Relaxed structures from a DFT study of the aqueous equilibrium [Au(H2O)4]³⁺ + C2H4NO2⁻ ⇌ [Au(C2H5NO2)(OH)(H2O)2]²⁺ + H2O; ligand, in any protonation state: glycinate

They can include metastable forms and fragments. Learned potentials proposed many of the starting structures.

A dissolved species (1 Au, 2 C, 8 H, 1 N and 4 O atoms, charge +2, singlet), relaxed in B3LYP-D4 in a continuum of water:
16
pbc="F F F"
Au -0.664 -0.448 -0.009
N 1.275 0.012 -0.325
C 1.578 1.357 0.239
C 0.308 2.164 0.415
O 0.28 3.351 0.642
O -0.837 1.474 0.349
H 1.421 -0.012 -1.345
H 1.867 -0.72 0.093
H 2.283 1.884 -0.418
H 2.033 1.229 1.232
O -0.524 -2.467 -0.382
O -2.656 -0.785 0.396
H 0.046 -2.929 0.267
H -3.205 0.02 0.3
H -0.154 -2.666 -1.266
H -3.052 -1.464 -0.187

A dissolved species (1 Au, 2 C, 10 H, 1 N and 5 O atoms, charge +2, singlet), relaxed in B3LYP-D4 in a continuum of water:
19
pbc="F F F"
Au 0.256 0.333 -1.299
N 1.11 -0.493 0.346
C 0.212 -0.88 1.454
C -0.347 0.32 2.185
O -0.069 1.475 1.922
O -1.163 -0.049 3.157
H 1.84 0.156 0.674
H 1.599 -1.334 0.008
H -0.603 -1.509 1.071
H 0.796 -1.483 2.17
O 0.798 2.109 -0.728
O -0.535 1.197 -2.999
O -0.335 -1.521 -2.04
H -1.503 0.734 3.634
H 0.574 2.157 0.226
H -0.744 2.141 -2.852
H -1.363 0.766 -3.289
H 0.417 -2.123 -2.205
H -0.94 -1.995 -1.436

A dissolved species (1 Au, 2 C, 8 H, 1 N and 4 O atoms, charge +2, singlet), relaxed in B3LYP-D4 in a continuum of water:
16
pbc="F F F"
Au 0.87 -0.351 0.556
N -0.468 1.165 0.596
C -1.625 0.868 -0.295
C -1.243 -0.194 -1.282
O -0.21 -0.889 -1.116
O -2.037 -0.38 -2.273
H -0.779 1.325 1.564
H 0.025 2.016 0.29
H -1.964 1.78 -0.805
H -2.457 0.469 0.307
O 2.156 -1.951 0.466
O 1.784 0.175 2.192
H 2.252 1.007 1.995
H 2.909 -1.829 1.081
H -1.751 -1.12 -2.852
H 2.538 -2.09 -0.424

A dissolved species (1 Au, 2 C, 8 H, 1 N and 4 O atoms, charge +2, singlet), relaxed in B3LYP-D4 in a continuum of water:
16
pbc="F F F"
Au 0.329 0.573 -0.46
N -1.057 -0.307 0.711
C -0.639 -1.698 1.045
C 0.85 -1.879 0.83
O 1.461 -0.923 0.118
O 1.485 -2.83 1.222
H -1.965 -0.288 0.226
H -1.142 0.275 1.557
H -0.908 -1.925 2.084
H -1.16 -2.395 0.374
O -0.831 2.158 -1.067
O 1.821 1.33 -1.665
H -1.608 1.874 -1.592
H -1.18 2.68 -0.317
H 1.831 2.309 -1.686
H 2.714 1.047 -1.381

A dissolved species with 12 outer waters (1 Au, 2 C, 32 H, 1 N and 16 O atoms, charge +2, singlet), relaxed in B3LYP-D4 in a continuum of water:
52
pbc="F F F"
Au 0.279 0.69 2.118
N 2.211 1.116 2.543
C 2.373 1.414 3.986
C 1.134 1.047 4.785
O 1.099 1.079 6
O 0.057 0.709 4.088
H 2.46 1.927 1.948
H 2.782 0.282 2.246
H 2.546 2.491 4.122
H 3.237 0.867 4.386
O 0.639 0.721 0.132
O -1.703 0.319 1.868
H 1.156 -0.114 -0.169
H -2.099 1.135 1.368
H -0.18 0.842 -0.494
H -1.87 -0.518 1.311
O -0.486 4.035 1.559
H -0.614 4.984 1.407
H 0.403 3.832 1.186
O -2.177 -5.375 -4.108
H -3.139 -5.27 -4.194
H -2.068 -6.128 -3.505
O 0.084 -3.245 -0.598
H -0.241 -3.276 -1.528
H -0.654 -2.826 -0.105
O -0.953 -3.123 -3.18
H -1.395 -3.939 -3.528
H -0.353 -2.828 -3.883
O 3.529 -1.178 1.716
H 3.055 -1.334 0.865
H 4.464 -1.091 1.477
O -1.262 1.107 -1.496
H -0.903 1.536 -2.313
H -1.732 0.283 -1.779
O 1.945 -1.372 -0.541
H 1.275 -2.123 -0.59
H 2.363 -1.319 -1.415
O -0.274 2.313 -3.728
H -0.261 3.281 -3.652
H 0.648 2.073 -3.912
O -2.543 -1.219 -2.082
H -2.016 -1.903 -2.573
H -3.414 -1.185 -2.506
O -2.47 2.394 0.603
H -1.782 3.039 0.91
H -2.149 2.088 -0.276
O -2.109 -1.837 0.503
H -2.81 -2.38 0.894
H -2.409 -1.621 -0.42
O 2.007 3.235 0.56
H 1.734 2.536 -0.061
H 2.584 3.829 0.055

A dissolved species with 12 outer waters (1 Au, 2 C, 34 H, 1 N and 17 O atoms, charge +2, singlet), relaxed in B3LYP-D4 in a continuum of water:
55
pbc="F F F"
Au 0.656 0.327 -0.533
N 1.496 -0.864 0.89
C 0.571 -1.392 1.906
C -0.065 -0.287 2.721
O 0.283 0.887 2.628
O -1.007 -0.72 3.515
H 2.232 -0.304 1.337
H 1.994 -1.656 0.395
H -0.209 -1.995 1.423
H 1.132 -2.052 2.588
O 1.663 1.837 0.237
O -0.126 1.594 -1.921
O -0.35 -1.205 -1.416
H -1.436 0.037 4.054
H 1.41 1.85 1.181
H -0.497 2.442 -1.453
H -0.911 1.21 -2.442
H -0.077 -2.16 -1.192
H -1.351 -1.126 -1.247
O -2.249 0.789 -3.178
H -2.642 0.175 -2.514
H -2.078 0.245 -3.962
O -2.884 -0.859 -1.071
H -3.456 -1.64 -1.124
H -3.062 -0.432 -0.183
O -3.296 0.29 1.299
H -2.967 -0.3 1.996
H -2.785 1.126 1.421
O -2.21 1.114 4.886
H -1.606 1.776 5.261
H -2.792 1.619 4.294
O -1.766 2.571 1.669
H -1.007 2.138 2.114
H -2.131 3.188 2.322
O -0.514 -5.133 -3.158
H -1.296 -4.766 -3.599
H 0.174 -5.136 -3.843
O 3.544 -0.818 -2.288
H 2.769 -0.469 -2.754
H 3.795 -0.108 -1.645
O 2.847 -2.817 -0.519
H 3.095 -2.19 -1.242
H 2.029 -3.265 -0.823
O 4.232 1.045 -0.383
H 3.367 1.425 -0.1
H 4.747 1.798 -0.71
O -1.032 3.675 -0.758
H -1.298 3.351 0.135
H -0.188 4.165 -0.616
O 0.26 -3.679 -1.017
H -0.04 -4.224 -1.792
H -0.14 -4.08 -0.229
O 1.585 4.478 -0.528
H 1.701 3.534 -0.267
H 1.891 4.992 0.234
